Relaxed structures: P63/m Nb3Se4(10-10) on P4/nmm Ba2OTe(001)

3 cells of Nb3Se4(10-10) on 4 of Ba2OTe(001), with [0001] along [100]; the film is strained by +0.2% and −3.1% in the plane and +1.4% along its normal. The learned potential PET-MAD placed the film on the substrate, for up to three pairs of terminations. DFT then relaxed up to 6 Å on each side of the interface, with the rest of the substrate held and the rest of the film rigid, and the same atoms of each slab alone.

The interface (32 Ba, 36 Nb, 16 O, 48 Se and 16 Te atoms), relaxed in r2SCAN+rVV10:
148
Lattice="10.0835 0 0 0 10.0835 0 0 0 50.4" pbc="T T F"
Ba 0.003 2.524 7.67
Ba 5.045 2.524 7.67
Ba 0.003 7.565 7.67
Ba 5.045 7.565 7.67
Te 2.523 0.003 7.992
Te 7.565 0.003 7.992
Te 2.523 5.045 7.992
Te 7.565 5.045 7.992
O 0.005 2.526 10.05
O 5.047 2.526 10.05
O 0.005 7.567 10.05
O 5.047 7.567 10.05
Ba 5.036 0 10.956
Ba 10.078 0 10.956
Ba 2.514 2.521 10.952
Ba 7.556 2.521 10.952
Ba 5.036 5.042 10.956
Ba 10.078 5.042 10.956
Ba 2.514 7.563 10.952
Ba 7.556 7.563 10.952
O 2.521 0 11.833
O 7.563 0 11.833
O 2.521 5.042 11.833
O 7.563 5.042 11.833
Te 0 2.521 13.918
Te 5.042 2.521 13.918
Te 0 7.563 13.918
Te 5.042 7.563 13.918
Ba 2.521 0 14.272
Ba 7.563 0 14.272
Ba 2.521 5.042 14.272
Ba 7.563 5.042 14.272
Ba 0 2.521 17.586
Ba 5.042 2.521 17.586
Ba 0 7.563 17.586
Ba 5.042 7.563 17.586
Te 2.521 0 17.94
Te 7.563 0 17.94
Te 2.521 5.042 17.94
Te 7.563 5.042 17.94
O 0 2.521 20.025
O 5.042 2.521 20.025
O 0 7.563 20.025
O 5.042 7.563 20.025
Ba 0.014 10.067 20.85
Ba 2.525 2.524 20.901
Ba 7.57 2.526 20.91
Ba 0.012 5.063 20.931
Ba 5.053 5.076 20.941
Ba 2.532 7.565 20.913
Ba 7.565 7.562 20.899
Ba 5.052 10.057 20.954
O 2.521 0.044 21.79
O 7.596 0.036 21.776
O 2.563 4.996 21.878
O 7.557 5.009 21.875
Te 0.033 7.459 23.672
Te 5.061 7.587 23.745
Te 0.005 2.631 23.827
Ba 7.78 9.911 24.227
Te 5.102 2.499 24.253
Ba 2.556 5.216 24.293
Ba 7.577 5.236 24.288
Ba 2.365 9.936 24.255
Nb 0.103 2.632 26.63
Nb 6.711 2.602 26.737
Nb 3.574 2.603 26.751
Se 0.1 0.081 26.894
Se 3.517 0.064 27.169
Se 6.786 0.065 27.18
Se 1.797 4.01 27.967
Se 8.489 4.012 27.956
Se 5.148 4.049 28.116
Nb 1.726 1.383 28.45
Nb 8.574 1.389 28.455
Nb 5.15 1.431 28.576
Se 1.775 9.19 30.067
Se 5.151 9.172 30.082
Se 8.529 9.191 30.067
Se 0.109 2.132 30.494
Se 3.443 2.122 30.53
Se 6.858 2.124 30.53
Se 0.109 6.069 30.591
Se 3.47 6.06 30.597
Se 6.832 6.061 30.598
Nb 1.784 4.176 30.974
Nb 5.151 4.161 30.979
Nb 8.517 4.177 30.974
Nb 0.11 8.552 31.899
Nb 3.46 8.554 31.893
Nb 6.843 8.554 31.893
Nb 1.79 0.73 32.125
Nb 5.151 0.73 32.125
Nb 8.512 0.73 32.125
Nb 0.109 5.114 33.055
Nb 3.47 5.114 33.055
Nb 6.831 5.114 33.055
Se 1.79 3.212 33.405
Se 5.151 3.212 33.405
Se 8.512 3.212 33.405
Se 1.791 7.173 33.477
Se 5.152 7.173 33.477
Se 8.513 7.173 33.477
Se 0.11 0.082 33.965
Se 3.471 0.082 33.965
Se 6.832 0.082 33.965
Nb 0.109 7.824 35.485
Nb 3.47 7.824 35.485
Nb 6.832 7.824 35.485
Se 0.109 5.254 35.883
Se 3.47 5.254 35.883
Se 6.831 5.254 35.883
Se 1.79 9.096 36.965
Se 5.151 9.096 36.965
Se 8.512 9.096 36.965
Nb 1.79 6.524 37.365
Nb 5.151 6.524 37.365
Nb 8.512 6.524 37.365
Se 1.793 4.249 38.981
Se 5.154 4.249 38.981
Se 8.515 4.249 38.981
Se 0.112 1.183 39.283
Se 3.473 1.183 39.283
Se 6.834 1.183 39.283
Se 0.112 7.267 39.355
Se 3.473 7.267 39.355
Se 6.835 7.267 39.355
Nb 1.792 9.331 39.69
Nb 5.153 9.331 39.69
Nb 8.514 9.331 39.69
Nb 0.111 3.602 40.826
Nb 3.472 3.602 40.826
Nb 6.833 3.602 40.826
Nb 1.793 5.936 40.953
Nb 5.154 5.936 40.953
Nb 8.515 5.936 40.953
Nb 0.109 0.317 41.672
Nb 3.47 0.317 41.672
Nb 6.832 0.317 41.672
Se 1.792 8.534 42.222
Se 5.153 8.534 42.222
Se 8.514 8.534 42.222
Se 1.795 2.211 42.46
Se 5.156 2.211 42.46
Se 8.517 2.211 42.46
Se 0.112 5.306 42.773
Se 3.473 5.306 42.773
Se 6.834 5.306 42.773

The strained slab of P63/m Nb3Se4(10-10) alone (36 Nb and 48 Se atoms), relaxed in r2SCAN+rVV10:
84
Lattice="10.0835 0 0 0 10.0835 0 0 0 30.24" pbc="T T F"
Nb 0.121 2.68 7.111
Nb 3.482 2.68 7.111
Nb 6.844 2.68 7.111
Se 0.124 0.185 7.237
Se 3.485 0.185 7.237
Se 6.846 0.185 7.237
Se 1.802 4.068 8.438
Se 5.163 4.068 8.438
Se 8.524 4.068 8.438
Nb 1.804 1.42 8.788
Nb 5.165 1.42 8.788
Nb 8.526 1.42 8.788
Se 1.803 9.187 10.381
Se 5.165 9.187 10.381
Se 8.526 9.187 10.381
Se 0.123 2.11 10.859
Se 3.484 2.11 10.859
Se 6.845 2.11 10.859
Se 0.122 6.059 10.935
Se 3.483 6.059 10.935
Se 6.845 6.059 10.935
Nb 1.803 4.163 11.309
Nb 5.164 4.163 11.309
Nb 8.525 4.163 11.309
Nb 0.123 8.544 12.212
Nb 3.484 8.544 12.212
Nb 6.845 8.544 12.212
Nb 1.803 0.718 12.455
Nb 5.164 0.718 12.455
Nb 8.525 0.718 12.455
Nb 0.122 5.102 13.385
Nb 3.483 5.102 13.385
Nb 6.844 5.102 13.385
Se 1.803 3.2 13.735
Se 5.164 3.2 13.735
Se 8.525 3.2 13.735
Se 1.804 7.162 13.807
Se 5.165 7.162 13.807
Se 8.526 7.162 13.807
Se 0.123 0.071 14.295
Se 3.484 0.071 14.295
Se 6.845 0.071 14.295
Nb 0.122 7.813 15.815
Nb 3.483 7.813 15.815
Nb 6.844 7.813 15.815
Se 0.122 5.242 16.213
Se 3.483 5.242 16.213
Se 6.844 5.242 16.213
Se 1.802 9.084 17.295
Se 5.164 9.084 17.295
Se 8.525 9.084 17.295
Nb 1.803 6.513 17.695
Nb 5.164 6.513 17.695
Nb 8.525 6.513 17.695
Se 1.806 4.237 19.311
Se 5.167 4.237 19.311
Se 8.528 4.237 19.311
Se 0.125 1.171 19.613
Se 3.486 1.171 19.613
Se 6.847 1.171 19.613
Se 0.125 7.256 19.684
Se 3.486 7.256 19.684
Se 6.847 7.256 19.684
Nb 1.805 9.32 20.019
Nb 5.166 9.32 20.019
Nb 8.527 9.32 20.019
Nb 0.124 3.591 21.155
Nb 3.485 3.591 21.155
Nb 6.846 3.591 21.155
Nb 1.806 5.924 21.283
Nb 5.167 5.924 21.283
Nb 8.528 5.924 21.283
Nb 0.122 0.306 22.002
Nb 3.483 0.306 22.002
Nb 6.845 0.306 22.002
Se 1.804 8.522 22.552
Se 5.166 8.522 22.552
Se 8.527 8.522 22.552
Se 1.808 2.199 22.79
Se 5.169 2.199 22.79
Se 8.53 2.199 22.79
Se 0.125 5.294 23.103
Se 3.486 5.294 23.103
Se 6.847 5.294 23.103

The interface (32 Ba, 36 Nb, 16 O, 48 Se and 16 Te atoms), relaxed in r2SCAN+rVV10:
148
Lattice="10.0835 0 0 0 10.0835 0 0 0 50.4" pbc="T T F"
Ba 0.003 2.524 7.544
Ba 5.045 2.524 7.544
Ba 0.003 7.565 7.544
Ba 5.045 7.565 7.544
Te 2.523 0.003 7.866
Te 7.565 0.003 7.866
Te 2.523 5.045 7.866
Te 7.565 5.045 7.866
O 0.005 2.526 9.924
O 5.047 2.526 9.924
O 0.005 7.567 9.924
O 5.047 7.567 9.924
Ba 5.036 0 10.83
Ba 10.078 0 10.83
Ba 2.514 2.521 10.826
Ba 7.556 2.521 10.826
Ba 5.036 5.042 10.83
Ba 10.078 5.042 10.83
Ba 2.514 7.563 10.826
Ba 7.556 7.563 10.826
O 2.521 0 11.707
O 7.563 0 11.707
O 2.521 5.042 11.707
O 7.563 5.042 11.707
Te 0 2.521 13.791
Te 5.042 2.521 13.791
Te 0 7.563 13.791
Te 5.042 7.563 13.791
Ba 2.521 0 14.145
Ba 7.563 0 14.145
Ba 2.521 5.042 14.145
Ba 7.563 5.042 14.145
Ba 0 2.521 17.46
Ba 5.042 2.521 17.46
Ba 0 7.563 17.46
Ba 5.042 7.563 17.46
Te 2.521 0 17.814
Te 7.563 0 17.814
Te 2.521 5.042 17.814
Te 7.563 5.042 17.814
O 0 2.521 19.898
O 5.042 2.521 19.898
O 0 7.563 19.898
O 5.042 7.563 19.898
Ba 2.509 2.521 20.818
Ba 7.572 2.523 20.819
Ba -0.001 5.04 20.813
Ba 5.039 5.048 20.802
Ba 2.511 7.557 20.777
Ba 7.57 7.555 20.772
Ba 5.04 10.075 20.796
Ba 10.082 10.079 20.77
O 2.524 0.023 21.684
O 7.556 0.019 21.677
O 2.54 5.013 21.729
O 7.54 5.018 21.725
Te 0.003 7.538 23.506
Te 5.037 7.572 23.524
Te 10.075 2.551 23.806
Ba 2.436 10.008 24.114
Ba 7.644 10.002 24.104
Te 5.049 2.506 24.168
Ba 2.499 5.1 24.155
Ba 7.581 5.106 24.15
Se 1.743 7.53 26.908
Se 8.436 7.53 26.91
Se 5.092 7.524 26.976
Se 0.051 0.463 27.196
Se 3.401 0.478 27.255
Se 6.779 0.479 27.26
Se 0.05 4.313 27.439
Se 3.397 4.302 27.442
Se 6.783 4.301 27.443
Nb 1.706 2.408 27.933
Nb 5.088 2.416 27.859
Nb 8.477 2.408 27.929
Nb 0.048 6.831 28.718
Nb 3.395 6.834 28.753
Nb 6.787 6.833 28.756
Nb 1.711 9.218 28.869
Nb 5.088 9.238 28.888
Nb 8.473 9.219 28.869
Nb 0.049 3.422 29.949
Nb 3.403 3.424 29.933
Nb 6.777 3.424 29.931
Se 5.09 1.52 30.304
Se 8.452 1.507 30.349
Se 1.723 5.488 30.328
Se 5.09 5.484 30.326
Se 8.458 5.487 30.328
Se 1.729 1.506 30.352
Se 0.049 8.488 30.713
Se 3.404 8.505 30.72
Se 6.777 8.506 30.72
Nb 0.049 6.214 32.321
Nb 3.41 6.214 32.321
Nb 6.771 6.214 32.321
Se 0.049 3.644 32.72
Se 3.41 3.644 32.72
Se 6.771 3.644 32.72
Se 1.73 7.486 33.801
Se 5.091 7.486 33.801
Se 8.452 7.486 33.801
Nb 1.73 4.914 34.201
Nb 5.091 4.914 34.201
Nb 8.452 4.914 34.201
Se 1.733 2.568 35.727
Se 5.095 2.568 35.727
Se 8.456 2.568 35.727
Se 0.051 5.566 36.209
Se 3.412 5.566 36.209
Se 6.774 5.566 36.209
Se 0.049 9.526 36.282
Se 3.411 9.526 36.282
Se 6.772 9.526 36.282
Nb 1.731 7.624 36.633
Nb 5.092 7.624 36.633
Nb 8.453 7.624 36.633
Nb 0.052 1.927 37.566
Nb 3.413 1.927 37.566
Nb 6.774 1.927 37.566
Nb 1.731 4.181 37.793
Nb 5.092 4.181 37.793
Nb 8.453 4.181 37.793
Nb 0.049 8.556 38.712
Nb 3.41 8.556 38.712
Nb 6.771 8.556 38.712
Se 1.733 0.53 39.144
Se 5.095 0.53 39.144
Se 8.456 0.53 39.144
Se 1.73 6.651 39.063
Se 5.091 6.651 39.063
Se 8.452 6.651 39.063
Se 0.048 3.536 39.632
Se 3.409 3.536 39.632
Se 6.77 3.536 39.632
Nb 0.054 1.211 41.159
Nb 3.415 1.211 41.159
Nb 6.776 1.211 41.159
Se 0.053 8.653 41.533
Se 3.415 8.653 41.533
Se 6.776 8.653 41.533
Se 1.733 2.448 42.727
Se 5.094 2.448 42.727
Se 8.456 2.448 42.727
Nb 1.734 10.052 42.874
Nb 5.095 10.052 42.874
Nb 8.457 10.052 42.874

The strained slab of P63/m Nb3Se4(10-10) alone (36 Nb and 48 Se atoms), relaxed in r2SCAN+rVV10:
84
Lattice="10.0835 0 0 0 10.0835 0 0 0 30.24" pbc="T T F"
Se 1.729 7.503 7.111
Se 5.09 7.503 7.111
Se 8.452 7.503 7.111
Se 0.048 0.456 7.419
Se 3.409 0.456 7.419
Se 6.771 0.456 7.419
Se 0.049 4.219 7.673
Se 3.41 4.219 7.673
Se 6.771 4.219 7.673
Nb 1.729 2.342 8.211
Nb 5.09 2.342 8.211
Nb 8.451 2.342 8.211
Nb 0.049 6.776 8.929
Nb 3.41 6.776 8.929
Nb 6.771 6.776 8.929
Nb 1.728 9.191 9.049
Nb 5.09 9.191 9.049
Nb 8.451 9.191 9.049
Nb 0.048 3.383 10.202
Nb 3.409 3.383 10.202
Nb 6.771 3.383 10.202
Se 1.729 5.458 10.548
Se 5.09 5.458 10.548
Se 8.451 5.458 10.548
Se 1.729 1.462 10.632
Se 5.09 1.462 10.632
Se 8.451 1.462 10.632
Se 0.048 8.455 10.895
Se 3.409 8.455 10.895
Se 6.771 8.455 10.895
Nb 0.049 6.212 12.549
Nb 3.41 6.212 12.549
Nb 6.771 6.212 12.549
Se 0.048 3.641 12.947
Se 3.409 3.641 12.947
Se 6.77 3.641 12.947
Se 1.729 7.483 14.029
Se 5.09 7.483 14.029
Se 8.451 7.483 14.029
Nb 1.729 4.912 14.429
Nb 5.09 4.912 14.429
Nb 8.451 4.912 14.429
Se 1.733 2.566 15.955
Se 5.094 2.566 15.955
Se 8.455 2.566 15.955
Se 0.051 5.564 16.436
Se 3.412 5.564 16.436
Se 6.773 5.564 16.436
Se 0.049 9.524 16.509
Se 3.41 9.524 16.509
Se 6.771 9.524 16.509
Nb 1.73 7.622 16.861
Nb 5.091 7.622 16.861
Nb 8.452 7.622 16.861
Nb 0.051 1.925 17.794
Nb 3.412 1.925 17.794
Nb 6.773 1.925 17.794
Nb 1.73 4.179 18.02
Nb 5.091 4.179 18.02
Nb 8.453 4.179 18.02
Nb 0.048 8.554 18.94
Nb 3.409 8.554 18.94
Nb 6.771 8.554 18.94
Se 1.729 6.648 19.291
Se 5.091 6.648 19.291
Se 8.452 6.648 19.291
Se 1.733 0.528 19.371
Se 5.094 0.528 19.371
Se 8.455 0.528 19.371
Se 0.047 3.534 19.859
Se 3.409 3.534 19.859
Se 6.77 3.534 19.859
Nb 0.053 1.209 21.386
Nb 3.414 1.209 21.386
Nb 6.776 1.209 21.386
Se 0.053 8.65 21.761
Se 3.414 8.65 21.761
Se 6.775 8.65 21.761
Se 1.732 2.446 22.954
Se 5.094 2.446 22.954
Se 8.455 2.446 22.954
Nb 1.734 10.049 23.101
Nb 5.095 10.049 23.101
Nb 8.456 10.049 23.101
